Relaxed point defects in Zr (P63/mmc)

Each is one defect in a periodic cell, named by the atoms that it adds and removes. Nearby atoms may have rearranged, and its site needn't be the most stable one. Unless it was free, the lattice is the bulk crystal's, which may come from another functional.

Sr in place of one Zr atom (SrZr47), relaxed in r2SCAN:
48
Lattice="0 0 10.3051 9.7365 5.6214 0 -9.7365 5.6214 0" pbc="T T T"
Sr 0 1.874 1.288
Zr -4.863 4.682 1.288
Zr 4.863 4.682 1.288
Zr -1.652 4.759 1.288
Zr 1.652 4.759 1.288
Zr -6.412 7.483 1.288
Zr -3.246 7.495 1.288
Zr 0 7.501 1.288
Zr 3.246 7.495 1.288
Zr 6.412 7.483 1.288
Zr -1.673 10.243 1.288
Zr 1.673 10.243 1.288
Zr -3.229 3.738 3.87
Zr 3.229 3.738 3.87
Zr 0 3.827 3.921
Zr -8.045 6.518 3.921
Zr 8.045 6.518 3.921
Zr -4.852 6.553 3.874
Zr -1.627 6.575 3.874
Zr 1.627 6.575 3.874
Zr 4.852 6.553 3.874
Zr -3.258 9.357 3.874
Zr 0 9.388 3.87
Zr 3.258 9.357 3.874
Zr 0 1.874 6.441
Zr -4.866 4.683 6.441
Zr -1.632 4.694 6.441
Zr 1.632 4.694 6.441
Zr 4.866 4.683 6.441
Zr -6.478 7.499 6.441
Zr -3.246 7.495 6.441
Zr 0 7.497 6.441
Zr 3.246 7.495 6.441
Zr 6.478 7.499 6.441
Zr -1.626 10.293 6.441
Zr 1.626 10.293 6.441
Zr -3.229 3.738 9.011
Zr 3.229 3.738 9.011
Zr 0 3.827 8.961
Zr -8.045 6.518 8.961
Zr 8.045 6.518 8.961
Zr -4.852 6.553 9.008
Zr -1.627 6.575 9.008
Zr 1.627 6.575 9.008
Zr 4.852 6.553 9.008
Zr -3.258 9.357 9.008
Zr 0 9.388 9.011
Zr 3.258 9.357 9.008
